Relaxed structures: F-43m CdSe(100) on Fd-3m ZnGa2O4(100)

2 cells of CdSe(100) on 1 of ZnGa2O4(100), with [001] along [011]; the film is strained by −3.7% and −3.7% in the plane and +5.2% along its normal. The learned potential PET-MAD placed the film on the substrate, for up to three pairs of terminations. DFT then relaxed up to 6 Å on each side of the interface, with the rest of the substrate held and the rest of the film rigid, and the same atoms of each slab alone.

The interface (16 Cd, 18 Ga, 36 O, 16 Se and 9 Zn atoms), relaxed in r2SCAN+rVV10:
95
Lattice="5.8848 0 0 0 5.8848 0 0 0 60.48" pbc="T T F"
O 1.332 3.342 7.628
O 4.409 5.254 8.016
Ga 5.814 4.226 8.1
Zn 2.412 2.984 9.096
Ga 4.343 5.882 9.817
O 5.83 1.241 9.946
O 2.846 1.336 10.034
O 0.041 4.487 10.032
O 2.821 4.586 10.172
Ga 1.335 0.024 10.262
Zn 5.871 2.815 11.098
O 4.246 0.009 11.978
O 1.597 0.03 12.14
Ga 2.969 1.47 12.129
Ga 2.954 4.426 12.13
O 1.618 2.926 12.214
O 4.271 2.94 12.214
Zn 5.804 0 13.174
O 2.942 1.605 14.109
O 2.942 4.279 14.109
Ga 1.471 2.942 14.204
Ga 4.414 2.942 14.204
O 0 1.605 14.299
O 0 4.279 14.299
Zn 2.942 0 15.244
O 1.337 2.942 16.189
O 4.548 2.942 16.189
Ga 0 1.471 16.284
Ga 0 4.414 16.284
O 1.337 0 16.379
O 4.548 0 16.379
Zn 2.942 2.942 17.325
O 0 1.337 18.27
O 0 4.548 18.27
Ga 1.471 0 18.365
Ga 4.414 0 18.365
O 2.942 1.337 18.46
O 2.942 4.548 18.46
Zn 0 2.942 19.405
O 1.605 0 20.351
O 4.279 0 20.351
Ga 2.942 1.471 20.446
Ga 2.942 4.414 20.446
O 1.605 2.942 20.541
O 4.279 2.942 20.541
Zn 0.002 0.062 21.471
O 2.945 1.615 22.44
O 2.942 4.272 22.425
Ga 1.474 2.928 22.535
Ga 4.419 2.946 22.51
O 0.022 4.286 22.52
O 0.005 1.632 22.663
Zn 3.009 5.884 23.549
Ga 0.001 4.528 24.413
O 4.551 3.053 24.508
O 4.627 0.001 24.607
O 1.277 3.036 24.554
O 1.393 0 24.733
Ga 5.784 1.516 24.717
Zn 2.965 3.154 25.661
Ga 1.962 0.217 26.562
O 2.989 1.672 26.847
O 2.726 4.527 27.131
Se 5.822 1.266 27.243
Cd 1.833 2.812 28.477
Cd 4.253 5.504 28.537
Se 0.043 4.091 30.014
Se 2.954 1.165 30.233
Cd 4.491 2.667 31.722
Cd 1.421 5.548 31.728
Se 0.022 1.172 33.331
Se 2.964 4.114 33.331
Cd 1.493 2.643 34.939
Cd 4.435 5.585 34.939
Se 2.964 1.172 36.546
Se 0.022 4.114 36.546
Cd 4.435 2.643 38.154
Cd 1.493 5.585 38.154
Se 0.022 1.172 39.761
Se 2.964 4.114 39.761
Cd 1.493 2.643 41.369
Cd 4.435 5.585 41.369
Se 2.964 1.172 42.976
Se 0.022 4.114 42.976
Cd 4.435 2.643 44.584
Cd 1.493 5.585 44.584
Se 0.022 1.172 46.191
Se 2.964 4.114 46.191
Cd 1.482 2.628 47.797
Cd 4.446 5.6 47.798
Se 2.968 1.175 49.415
Se 0.026 4.117 49.41
Cd 4.12 2.978 50.97
Cd 1.823 5.265 50.968
Se 2.932 4.083 52.864

The strained slab of F-43m CdSe(100) alone (16 Cd and 16 Se atoms), relaxed in r2SCAN+rVV10:
32
Lattice="5.8848 0 0 0 5.8848 0 0 0 40.32" pbc="T T F"
Se 5.878 1.204 7.056
Cd 4.755 0.044 8.956
Cd 1.158 2.323 8.955
Se 2.95 1.185 10.511
Se 0.011 4.127 10.504
Cd 4.412 2.672 12.125
Cd 1.492 5.584 12.124
Se 0.006 1.185 13.731
Se 2.948 4.127 13.731
Cd 1.477 2.656 15.339
Cd 4.419 5.598 15.339
Se 2.948 1.185 16.946
Se 0.006 4.127 16.946
Cd 4.419 2.656 18.554
Cd 1.477 5.598 18.554
Se 0.006 1.185 20.161
Se 2.948 4.127 20.161
Cd 1.477 2.656 21.769
Cd 4.419 5.598 21.769
Se 2.948 1.185 23.376
Se 0.006 4.127 23.376
Cd 4.419 2.656 24.984
Cd 1.477 5.598 24.984
Se 0.006 1.185 26.591
Se 2.948 4.127 26.591
Cd 1.466 2.641 28.197
Cd 4.43 5.612 28.197
Se 2.952 1.188 29.815
Se 0.01 4.129 29.81
Cd 4.104 2.991 31.37
Cd 1.807 5.278 31.368
Se 2.916 4.096 33.264

The interface (16 Cd, 18 Ga, 36 O, 16 Se and 9 Zn atoms), relaxed in r2SCAN+rVV10:
95
Lattice="5.8848 0 0 0 5.8848 0 0 0 60.48" pbc="T T F"
O 1.43 2.676 7.712
O 4.224 3.878 7.731
Ga 5.842 3.439 8.074
Zn 2.922 2.997 8.767
O 0.058 4.543 9.82
O 5.827 1.24 9.869
O 2.95 1.308 9.993
Ga 4.431 5.833 10.018
Ga 1.42 0.058 10.072
O 2.896 4.616 10.075
Zn 0.006 2.873 10.998
O 1.605 0.027 12.005
Ga 2.963 1.48 12.03
Ga 2.927 4.418 12.049
O 4.273 5.873 11.977
O 1.61 2.937 12.127
O 4.279 2.945 12.124
Zn 5.872 0.001 13.113
O 2.942 1.605 14.025
O 2.942 4.279 14.025
Ga 1.471 2.942 14.12
Ga 4.414 2.942 14.12
O 0 1.605 14.215
O 0 4.279 14.215
Zn 2.942 0 15.16
O 1.337 2.942 16.106
O 4.548 2.942 16.106
Ga 0 1.471 16.201
Ga 0 4.414 16.201
O 1.337 0 16.296
O 4.548 0 16.296
Zn 2.942 2.942 17.241
O 0 1.337 18.186
O 0 4.548 18.186
Ga 1.471 0 18.281
Ga 4.414 0 18.281
O 2.942 1.337 18.376
O 2.942 4.548 18.376
Zn 0 2.942 19.322
O 1.605 0 20.267
O 4.279 0 20.267
Ga 2.942 1.471 20.362
Ga 2.942 4.414 20.362
O 1.605 2.942 20.457
O 4.279 2.942 20.457
Zn 0.002 0.061 21.388
O 2.942 4.27 22.342
O 2.945 1.615 22.356
Ga 4.419 2.944 22.426
O 0.022 4.285 22.437
Ga 1.474 2.928 22.451
O 0.005 1.632 22.579
Zn 3.009 5.883 23.464
Ga 0.001 4.526 24.329
O 4.551 3.051 24.425
O 1.276 3.034 24.47
O 4.627 5.884 24.523
Ga 5.784 1.514 24.633
O 1.393 5.883 24.647
Zn 2.964 3.152 25.577
Ga 1.963 0.214 26.478
O 2.988 1.67 26.761
O 2.727 4.525 27.047
Se 5.822 1.262 27.16
Cd 1.835 2.807 28.394
Cd 4.256 5.496 28.453
Se 0.046 4.083 29.931
Se 2.956 1.157 30.148
Cd 4.497 2.654 31.639
Cd 1.429 5.537 31.645
Se 0.028 1.16 33.248
Se 2.971 4.102 33.248
Cd 1.499 2.631 34.855
Cd 4.442 5.573 34.855
Se 2.971 1.16 36.463
Se 0.028 4.102 36.463
Cd 4.442 2.631 38.07
Cd 1.499 5.573 38.07
Se 0.028 1.16 39.678
Se 2.971 4.102 39.678
Cd 1.499 2.631 41.285
Cd 4.442 5.573 41.285
Se 2.971 1.16 42.893
Se 0.028 4.102 42.893
Cd 4.442 2.631 44.5
Cd 1.499 5.573 44.5
Se 0.028 1.16 46.108
Se 2.971 4.102 46.108
Cd 1.488 2.616 47.714
Cd 4.453 5.588 47.714
Se 2.975 1.163 49.331
Se 0.032 4.104 49.326
Cd 4.127 2.966 50.887
Cd 1.829 5.253 50.885
Se 2.938 4.071 52.78

The interface (16 Cd, 18 Ga, 36 O, 16 Se and 9 Zn atoms), relaxed in r2SCAN+rVV10:
95
Lattice="5.8848 0 0 0 5.8848 0 0 0 57.6" pbc="T T F"
O 1.332 3.342 7.131
O 4.409 5.254 7.519
Ga 5.814 4.226 7.603
Zn 2.412 2.984 8.599
Ga 4.343 5.882 9.32
O 5.83 1.241 9.449
O 2.846 1.336 9.537
O 0.041 4.487 9.535
O 2.821 4.586 9.675
Ga 1.335 0.024 9.765
Zn 5.871 2.815 10.602
O 4.246 0.009 11.48
O 1.597 0.03 11.643
Ga 2.969 1.47 11.632
Ga 2.954 4.426 11.633
O 1.618 2.926 11.717
O 4.271 2.94 11.717
Zn 5.804 0 12.677
O 2.942 1.605 13.612
O 2.942 4.279 13.612
Ga 1.471 2.942 13.707
Ga 4.414 2.942 13.707
O 0 1.605 13.802
O 0 4.279 13.802
Zn 2.942 0 14.747
O 1.337 2.942 15.692
O 4.548 2.942 15.692
Ga 0 1.471 15.787
Ga 0 4.414 15.787
O 1.337 0 15.882
O 4.548 0 15.882
Zn 2.942 2.942 16.828
O 0 1.337 17.773
O 0 4.548 17.773
Ga 1.471 0 17.868
Ga 4.414 0 17.868
O 2.942 1.337 17.963
O 2.942 4.548 17.963
Zn 0 2.942 18.908
O 1.605 0 19.854
O 4.279 0 19.854
Ga 2.942 1.471 19.948
Ga 2.942 4.414 19.948
O 1.605 2.942 20.044
O 4.279 2.942 20.044
Zn 0 5.823 20.983
O 2.95 1.612 21.927
O 2.945 4.277 21.941
O 5.882 1.61 22.021
Ga 1.481 2.947 22.034
Ga 4.409 2.956 22.018
O 0.007 4.238 22.155
Zn 3.01 0.004 23.082
Ga 5.85 1.363 23.903
O 1.32 2.836 24.031
O 4.54 2.858 24.062
O 4.633 5.847 24.116
O 1.351 0.023 24.152
Ga 5.842 4.358 24.206
Zn 2.921 2.551 25.177
O 0.283 4.499 26.063
Ga 1.586 5.771 26.082
O 2.999 0.966 26.205
Cd 4.559 5.608 27.113
Se 2.839 3.808 27.659
Se 0.417 1.431 27.886
Cd 4.418 2.548 29.363
Cd 1.514 5.448 29.397
Se 3.061 1.001 30.988
Se 0.084 3.947 30.988
Cd 1.601 2.501 32.592
Cd 4.544 5.443 32.592
Se 0.13 1.029 34.2
Se 3.072 3.972 34.2
Cd 4.544 2.501 35.807
Cd 1.601 5.443 35.807
Se 3.072 1.029 37.415
Se 0.13 3.972 37.415
Cd 1.601 2.501 39.022
Cd 4.544 5.443 39.022
Se 0.13 1.029 40.63
Se 3.072 3.972 40.63
Cd 4.544 2.501 42.237
Cd 1.601 5.443 42.237
Se 3.072 1.029 43.845
Se 0.13 3.972 43.845
Cd 1.601 2.501 45.452
Cd 4.544 5.443 45.452
Se 0.135 1.043 47.05
Se 3.058 3.968 47.051
Cd 4.54 2.506 48.675
Cd 1.594 5.446 48.675
Se 3.323 0.779 50.309
Se 5.763 4.224 50.315
Cd 1.599 2.498 50.482

The strained slab of F-43m CdSe(100) alone (16 Cd and 16 Se atoms), relaxed in r2SCAN+rVV10:
32
Lattice="5.8848 0 0 0 5.8848 0 0 0 36" pbc="T T F"
Cd 4.553 5.459 6.54
Se 0.388 1.297 6.714
Se 2.829 3.738 6.709
Cd 4.545 2.515 8.348
Cd 1.604 5.455 8.348
Se 3.085 1.032 9.973
Se 0.125 3.993 9.973
Cd 1.61 2.518 11.57
Cd 4.552 5.46 11.57
Se 0.139 1.046 13.178
Se 3.081 3.989 13.178
Cd 4.552 2.518 14.785
Cd 1.61 5.46 14.785
Se 3.081 1.046 16.393
Se 0.139 3.989 16.393
Cd 1.61 2.518 18
Cd 4.552 5.46 18
Se 0.139 1.046 19.608
Se 3.081 3.989 19.608
Cd 4.552 2.518 21.215
Cd 1.61 5.46 21.215
Se 3.081 1.046 22.823
Se 0.139 3.989 22.823
Cd 1.61 2.518 24.43
Cd 4.552 5.46 24.43
Se 0.143 1.061 26.028
Se 3.067 3.985 26.029
Cd 4.548 2.523 27.654
Cd 1.602 5.463 27.653
Se 3.331 0.796 29.287
Se 5.772 4.241 29.294
Cd 1.607 2.516 29.46
